Relaxed structures: R-3m RbSmO2(0001) on P63mc ZnO(0001)A

6 cells of RbSmO2(0001) on 8 of ZnO(0001)A, with [1-100] along [11-20]; the film is strained by +4.5% and +4.5% in the plane and −2.0% along its normal. The learned potential PET-MAD placed the film on the substrate, for up to three pairs of terminations. DFT then relaxed up to 6 Å on each side of the interface, with the rest of the substrate held and the rest of the film rigid, and the same atoms of each slab alone.

The interface (108 O, 18 Rb, 18 Sm and 72 Zn atoms), relaxed in r2SCAN+rVV10:
216
Lattice="6.4641 0 0 0 11.1961 0 0 0 56" pbc="T T F"
Zn 4.852 2.805 6.818
Zn 1.62 8.403 6.818
O 1.618 0.936 7.734
O 4.848 1.049 7.651
O 3.323 3.683 7.655
O 6.37 3.686 7.653
O 4.85 6.534 7.734
O 1.616 6.647 7.651
O 0.091 9.281 7.655
O 3.138 9.284 7.653
Zn 1.617 4.669 8.056
Zn 4.849 10.267 8.056
Zn 0.112 1.801 8.427
Zn 3.119 1.805 8.425
Zn 4.846 4.797 8.43
Zn 3.344 7.399 8.427
Zn 6.351 7.403 8.425
Zn 1.614 10.395 8.43
O 1.617 4.664 10.13
O 4.849 10.262 10.13
O 3.227 1.868 10.373
O 6.459 1.868 10.371
O 4.847 4.663 10.373
O 3.227 7.466 10.371
O 6.46 7.466 10.373
O 1.615 10.261 10.373
Zn 4.846 0.889 10.92
Zn 0.038 3.752 10.922
Zn 3.193 3.752 10.922
Zn 1.614 6.487 10.92
Zn 3.27 9.35 10.922
Zn 6.425 9.35 10.922
Zn 1.614 0.933 10.964
Zn 4.846 6.531 10.964
O 1.616 0.933 12.907
O 4.848 0.933 12.907
O 0 3.732 12.907
O 3.232 3.732 12.907
O 1.616 6.531 12.907
O 4.848 6.531 12.907
O 0 9.33 12.907
O 3.232 9.33 12.907
Zn 0 1.866 13.532
Zn 3.232 1.866 13.532
Zn 1.616 4.665 13.532
Zn 4.848 4.665 13.532
Zn 0 7.464 13.532
Zn 3.232 7.464 13.532
Zn 1.616 10.263 13.532
Zn 4.848 10.263 13.532
O 0 1.866 15.508
O 3.232 1.866 15.508
O 1.616 4.665 15.508
O 4.848 4.665 15.508
O 0 7.464 15.508
O 3.232 7.464 15.508
O 1.616 10.263 15.508
O 4.848 10.263 15.508
Zn 1.616 0.933 16.133
Zn 4.848 0.933 16.133
Zn 0 3.732 16.133
Zn 3.232 3.732 16.133
Zn 1.616 6.531 16.133
Zn 4.848 6.531 16.133
Zn 0 9.33 16.133
Zn 3.232 9.33 16.133
O 1.616 0.933 18.109
O 4.848 0.933 18.109
O 0 3.732 18.109
O 3.232 3.732 18.109
O 1.616 6.531 18.109
O 4.848 6.531 18.109
O 0 9.33 18.109
O 3.232 9.33 18.109
Zn 0 1.866 18.734
Zn 3.232 1.866 18.734
Zn 1.616 4.665 18.734
Zn 4.848 4.665 18.734
Zn 0 7.464 18.734
Zn 3.232 7.464 18.734
Zn 1.616 10.263 18.734
Zn 4.848 10.263 18.734
O 0 1.866 20.709
O 3.232 1.866 20.709
O 1.616 4.665 20.709
O 4.848 4.665 20.709
O 0 7.464 20.709
O 3.232 7.464 20.709
O 1.616 10.263 20.709
O 4.848 10.263 20.709
Zn 1.616 0.933 21.335
Zn 4.848 0.933 21.335
Zn 0 3.732 21.335
Zn 3.232 3.732 21.335
Zn 1.616 6.531 21.335
Zn 4.848 6.531 21.335
Zn 0 9.33 21.335
Zn 3.232 9.33 21.335
O 1.616 0.933 23.31
O 4.848 0.933 23.31
O 0 3.732 23.31
O 3.232 3.732 23.31
O 1.616 6.531 23.31
O 4.848 6.531 23.31
O 0 9.33 23.31
O 3.232 9.33 23.31
Zn 0 1.866 23.936
Zn 3.232 1.866 23.936
Zn 1.616 4.665 23.936
Zn 4.848 4.665 23.936
Zn 0 7.464 23.936
Zn 3.232 7.464 23.936
Zn 1.616 10.263 23.936
Zn 4.848 10.263 23.936
O 6.461 1.846 25.928
O 3.232 1.861 25.929
O 1.618 4.644 25.873
O 4.865 4.63 25.93
O 0.009 7.503 25.926
O 3.213 7.486 25.923
O 1.631 10.279 25.921
O 4.849 10.292 25.887
Zn 4.846 6.524 26.363
Zn 1.618 0.94 26.515
Zn 1.607 6.467 26.507
Zn 4.842 0.913 26.617
Zn 0.065 3.706 26.58
Zn 3.191 3.73 26.567
Zn 3.273 9.389 26.57
Zn 6.442 9.416 26.562
O 4.844 6.525 28.413
O 0.042 3.696 28.543
O 3.234 3.759 28.526
O 1.58 6.49 28.476
O 3.246 9.317 28.534
O 0.032 9.379 28.526
O 1.617 0.938 28.603
O 4.819 0.987 28.569
Zn 0.036 7.527 28.621
Zn 4.889 4.595 28.674
Zn 3.155 7.462 28.652
Zn 3.236 1.928 28.923
Zn 1.659 10.234 28.925
Zn 6.425 1.861 28.957
Rb 1.661 4.654 30.705
Rb 4.86 10.353 30.698
Rb 4.933 6.629 31.191
O 5.986 0.996 32.637
O 2.752 2.943 32.693
O 6.043 4.799 32.714
O 2.788 6.568 32.72
O 5.971 8.495 32.706
O 2.815 10.338 32.687
Sm 3.831 1.052 33.67
Sm 0.589 2.844 33.678
Sm 0.65 10.373 33.657
Sm 3.842 4.698 33.827
Sm 0.687 6.638 33.824
Sm 3.836 8.545 33.831
O 1.679 1.025 34.83
O 4.929 2.866 34.87
O 1.718 4.761 34.926
O 4.948 6.633 34.918
O 1.712 8.499 34.899
O 4.918 10.373 34.879
Rb 6.016 1.03 36.897
Rb 2.783 2.896 36.897
Rb 6.016 4.763 36.897
Rb 2.783 6.628 36.897
Rb 6.016 8.495 36.897
Rb 2.783 10.361 36.897
O 3.861 1.03 38.944
O 0.629 2.896 38.944
O 3.861 4.762 38.944
O 0.629 6.628 38.944
O 3.861 8.494 38.944
O 0.629 10.36 38.944
Sm 1.707 1.03 40.083
Sm 4.939 2.896 40.083
Sm 1.707 4.762 40.083
Sm 4.939 6.628 40.083
Sm 1.707 8.494 40.083
Sm 4.939 10.36 40.083
O 6.016 1.03 41.223
O 2.784 2.896 41.223
O 6.016 4.762 41.223
O 2.784 6.628 41.223
O 6.016 8.494 41.223
O 2.784 10.36 41.223
Rb 3.861 1.03 43.269
Rb 0.629 2.896 43.269
Rb 3.861 4.763 43.269
Rb 0.629 6.628 43.269
Rb 3.861 8.495 43.269
Rb 0.629 10.361 43.269
O 1.759 1.029 45.341
O 4.89 2.892 45.279
O 1.759 4.761 45.341
O 4.89 6.624 45.279
O 1.759 8.493 45.341
O 4.89 10.356 45.279
Sm 6.031 1.03 46.334
Sm 6.031 4.762 46.334
Sm 6.031 8.495 46.334
Sm 2.751 2.887 46.441
Sm 2.751 6.619 46.441
Sm 2.751 10.351 46.441
O 0.564 2.893 47.345
O 0.564 6.625 47.345
O 0.564 10.357 47.345
O 3.965 1.032 47.501
O 3.965 4.764 47.501
O 3.965 8.496 47.501
Rb 5.063 2.9 49.256
Rb 5.063 6.632 49.256
Rb 5.063 10.364 49.256

The strained slab of R-3m RbSmO2(0001) alone (36 O, 18 Rb and 18 Sm atoms), relaxed in r2SCAN+rVV10:
72
Lattice="6.4641 0 0 0 11.1961 0 0 0 32" pbc="T T F"
Rb 1.735 4.481 6.8
Rb 4.947 6.677 6.821
Rb 4.858 10.626 6.78
O 6.071 4.826 8.507
O 2.816 6.49 8.484
O 5.916 8.565 8.473
O 5.974 1.008 8.629
O 2.872 10.401 8.623
O 2.753 2.949 8.67
Sm 0.586 2.834 9.65
Sm 0.677 10.363 9.589
Sm 3.825 1.088 9.677
Sm 3.884 4.765 9.721
Sm 0.702 6.623 9.672
Sm 3.9 8.567 9.713
O 1.707 8.495 10.737
O 1.679 1.036 10.79
O 4.961 2.923 10.819
O 1.713 4.838 10.814
O 4.977 6.646 10.775
O 4.955 10.328 10.821
Rb 6.03 1.046 12.85
Rb 2.799 2.912 12.85
Rb 6.03 4.778 12.85
Rb 2.799 6.644 12.85
Rb 6.03 8.51 12.85
Rb 2.799 10.376 12.85
O 3.876 1.046 14.896
O 0.644 2.912 14.896
O 3.876 4.778 14.896
O 0.644 6.644 14.896
O 3.876 8.51 14.896
O 0.644 10.376 14.896
Sm 1.722 1.046 16.036
Sm 4.954 2.912 16.036
Sm 1.722 4.778 16.036
Sm 4.954 6.644 16.036
Sm 1.722 8.51 16.036
Sm 4.954 10.376 16.036
O 6.031 1.045 17.176
O 2.799 2.911 17.176
O 6.031 4.777 17.176
O 2.799 6.643 17.176
O 6.031 8.509 17.176
O 2.799 10.375 17.176
Rb 3.876 1.046 19.223
Rb 0.644 2.912 19.223
Rb 3.876 4.778 19.223
Rb 0.644 6.644 19.223
Rb 3.876 8.51 19.223
Rb 0.644 10.376 19.223
O 4.905 2.908 21.232
O 4.905 6.64 21.232
O 4.905 10.372 21.232
O 1.774 1.044 21.294
O 1.774 4.776 21.294
O 1.774 8.508 21.294
Sm 6.046 1.046 22.287
Sm 6.046 4.778 22.287
Sm 6.046 8.51 22.287
Sm 2.766 2.902 22.394
Sm 2.766 6.634 22.394
Sm 2.766 10.366 22.394
O 0.579 2.909 23.298
O 0.579 6.641 23.298
O 0.579 10.373 23.298
O 3.98 1.048 23.454
O 3.98 4.78 23.454
O 3.98 8.512 23.454
Rb 5.078 2.916 25.209
Rb 5.078 6.648 25.209
Rb 5.078 10.38 25.209

The interface (108 O, 18 Rb, 18 Sm and 72 Zn atoms), relaxed in r2SCAN+rVV10:
216
Lattice="6.4641 0 0 0 11.1961 0 0 0 57.6" pbc="T T F"
O 1.612 0.902 7.061
O 6.432 3.749 7.067
O 3.259 3.75 7.065
O 4.845 6.5 7.061
O 0.027 9.348 7.065
O 3.2 9.347 7.067
Zn 0.236 2.005 7.643
Zn 2.99 2.005 7.64
Zn 1.613 4.393 7.633
Zn 4.846 4.667 7.571
Zn 3.468 7.602 7.643
Zn 6.222 7.603 7.64
Zn 4.845 9.991 7.633
Zn 1.614 10.265 7.571
O 3.242 1.861 9.579
O 6.452 1.861 9.583
O 1.615 4.678 9.576
O 4.847 4.666 9.62
O 0.01 7.459 9.579
O 3.22 7.459 9.583
O 1.615 10.264 9.62
O 4.848 10.276 9.576
Zn 1.615 0.912 10.219
Zn 4.846 0.931 10.222
Zn 3.249 3.742 10.217
Zn 6.445 3.743 10.218
Zn 1.614 6.529 10.222
Zn 4.847 6.51 10.219
Zn 0.017 9.341 10.217
Zn 3.213 9.341 10.218
O 1.616 0.933 12.188
O 4.848 0.933 12.188
O 0 3.732 12.188
O 3.232 3.732 12.188
O 1.616 6.531 12.188
O 4.848 6.531 12.188
O 0 9.33 12.188
O 3.232 9.33 12.188
Zn 0 1.866 12.814
Zn 3.232 1.866 12.814
Zn 1.616 4.665 12.814
Zn 4.848 4.665 12.814
Zn 0 7.464 12.814
Zn 3.232 7.464 12.814
Zn 1.616 10.263 12.814
Zn 4.848 10.263 12.814
O 0 1.866 14.789
O 3.232 1.866 14.789
O 1.616 4.665 14.789
O 4.848 4.665 14.789
O 0 7.464 14.789
O 3.232 7.464 14.789
O 1.616 10.263 14.789
O 4.848 10.263 14.789
Zn 1.616 0.933 15.415
Zn 4.848 0.933 15.415
Zn 0 3.732 15.415
Zn 3.232 3.732 15.415
Zn 1.616 6.531 15.415
Zn 4.848 6.531 15.415
Zn 0 9.33 15.415
Zn 3.232 9.33 15.415
O 1.616 0.933 17.39
O 4.848 0.933 17.39
O 0 3.732 17.39
O 3.232 3.732 17.39
O 1.616 6.531 17.39
O 4.848 6.531 17.39
O 0 9.33 17.39
O 3.232 9.33 17.39
Zn 0 1.866 18.016
Zn 3.232 1.866 18.016
Zn 1.616 4.665 18.016
Zn 4.848 4.665 18.016
Zn 0 7.464 18.016
Zn 3.232 7.464 18.016
Zn 1.616 10.263 18.016
Zn 4.848 10.263 18.016
O 0 1.866 19.991
O 3.232 1.866 19.991
O 1.616 4.665 19.991
O 4.848 4.665 19.991
O 0 7.464 19.991
O 3.232 7.464 19.991
O 1.616 10.263 19.991
O 4.848 10.263 19.991
Zn 1.616 0.933 20.617
Zn 4.848 0.933 20.617
Zn 0 3.732 20.617
Zn 3.232 3.732 20.617
Zn 1.616 6.531 20.617
Zn 4.848 6.531 20.617
Zn 0 9.33 20.617
Zn 3.232 9.33 20.617
O 1.616 0.933 22.592
O 4.848 0.933 22.592
O 0 3.732 22.592
O 3.232 3.732 22.592
O 1.616 6.531 22.592
O 4.848 6.531 22.592
O 0 9.33 22.592
O 3.232 9.33 22.592
Zn 0 1.866 23.218
Zn 3.232 1.866 23.218
Zn 1.616 4.665 23.218
Zn 4.848 4.665 23.218
Zn 0 7.464 23.218
Zn 3.232 7.464 23.218
Zn 1.616 10.263 23.218
Zn 4.848 10.263 23.218
O 0.012 1.832 25.216
O 3.215 1.833 25.216
O 1.614 4.638 25.162
O 4.845 4.735 25.222
O 0.014 7.43 25.212
O 3.213 7.43 25.212
O 1.614 10.246 25.16
O 4.845 10.344 25.212
Zn 3.228 3.718 25.736
Zn 6.463 3.718 25.734
Zn 3.231 9.321 25.717
Zn 6.46 9.322 25.717
Zn 1.614 0.872 25.877
Zn 4.846 1.02 25.903
Zn 1.613 6.463 25.87
Zn 4.846 6.614 25.891
O 3.316 3.719 27.693
O 6.369 3.719 27.69
O 3.325 9.331 27.665
O 6.362 9.332 27.665
O 1.611 0.671 27.845
O 1.611 6.246 27.833
Zn 4.843 4.777 28
O 4.843 6.681 28.031
Zn 4.843 10.386 28
O 4.843 1.092 28.06
Zn 1.611 10.003 28.425
Zn 0.17 1.925 28.527
Zn 3.051 1.925 28.529
Zn 1.61 4.388 28.451
Zn 0.167 7.524 28.477
Zn 3.054 7.524 28.477
O 1.61 8.377 29.544
O 1.609 2.765 29.641
Rb 1.605 0.678 32.09
Rb 1.601 4.314 32.127
Rb 1.64 8.081 32.217
O 2.708 2.482 33.98
O 2.724 6.2 34.013
O 2.719 9.97 33.997
O 6.116 0.621 34.101
O 6.112 4.352 34.116
O 6.106 8.082 34.142
Sm 3.911 0.619 35.02
Sm 3.911 4.35 35.027
Sm 3.92 8.084 35.047
Sm 0.638 2.483 35.173
Sm 0.643 6.211 35.179
Sm 0.643 9.959 35.17
O 4.913 2.483 36.206
O 4.913 6.217 36.218
O 4.913 9.956 36.211
O 1.758 0.624 36.284
O 1.757 4.344 36.29
O 1.762 8.088 36.288
Rb 6.033 0.619 38.276
Rb 2.8 2.485 38.276
Rb 6.033 4.351 38.276
Rb 2.8 6.217 38.276
Rb 6.033 8.083 38.276
Rb 2.8 9.949 38.276
O 3.878 0.619 40.323
O 0.646 2.485 40.323
O 3.878 4.351 40.323
O 0.646 6.217 40.323
O 3.878 8.083 40.323
O 0.646 9.949 40.323
Sm 1.724 0.619 41.462
Sm 4.956 2.485 41.462
Sm 1.724 4.351 41.462
Sm 4.956 6.217 41.462
Sm 1.724 8.083 41.462
Sm 4.956 9.949 41.462
O 6.033 0.618 42.602
O 2.801 2.484 42.602
O 6.033 4.35 42.602
O 2.801 6.216 42.602
O 6.033 8.082 42.602
O 2.801 9.948 42.602
Rb 3.878 0.619 44.649
Rb 0.646 2.485 44.649
Rb 3.878 4.351 44.649
Rb 0.646 6.217 44.649
Rb 3.878 8.083 44.649
Rb 0.646 9.949 44.649
O 1.675 0.615 46.659
O 5.008 2.483 46.72
O 1.675 4.347 46.659
O 5.008 6.215 46.72
O 1.675 8.079 46.659
O 5.008 9.947 46.72
Sm 2.816 2.485 47.713
Sm 2.816 6.217 47.713
Sm 2.816 9.949 47.713
Sm 6 0.609 47.821
Sm 6 4.341 47.821
Sm 6 8.073 47.821
O 3.813 0.616 48.724
O 3.813 4.348 48.724
O 3.813 8.079 48.724
O 0.75 2.487 48.88
O 0.75 6.219 48.88
O 0.75 9.951 48.88
Rb 1.848 0.623 50.636
Rb 1.848 4.355 50.636
Rb 1.848 8.087 50.636
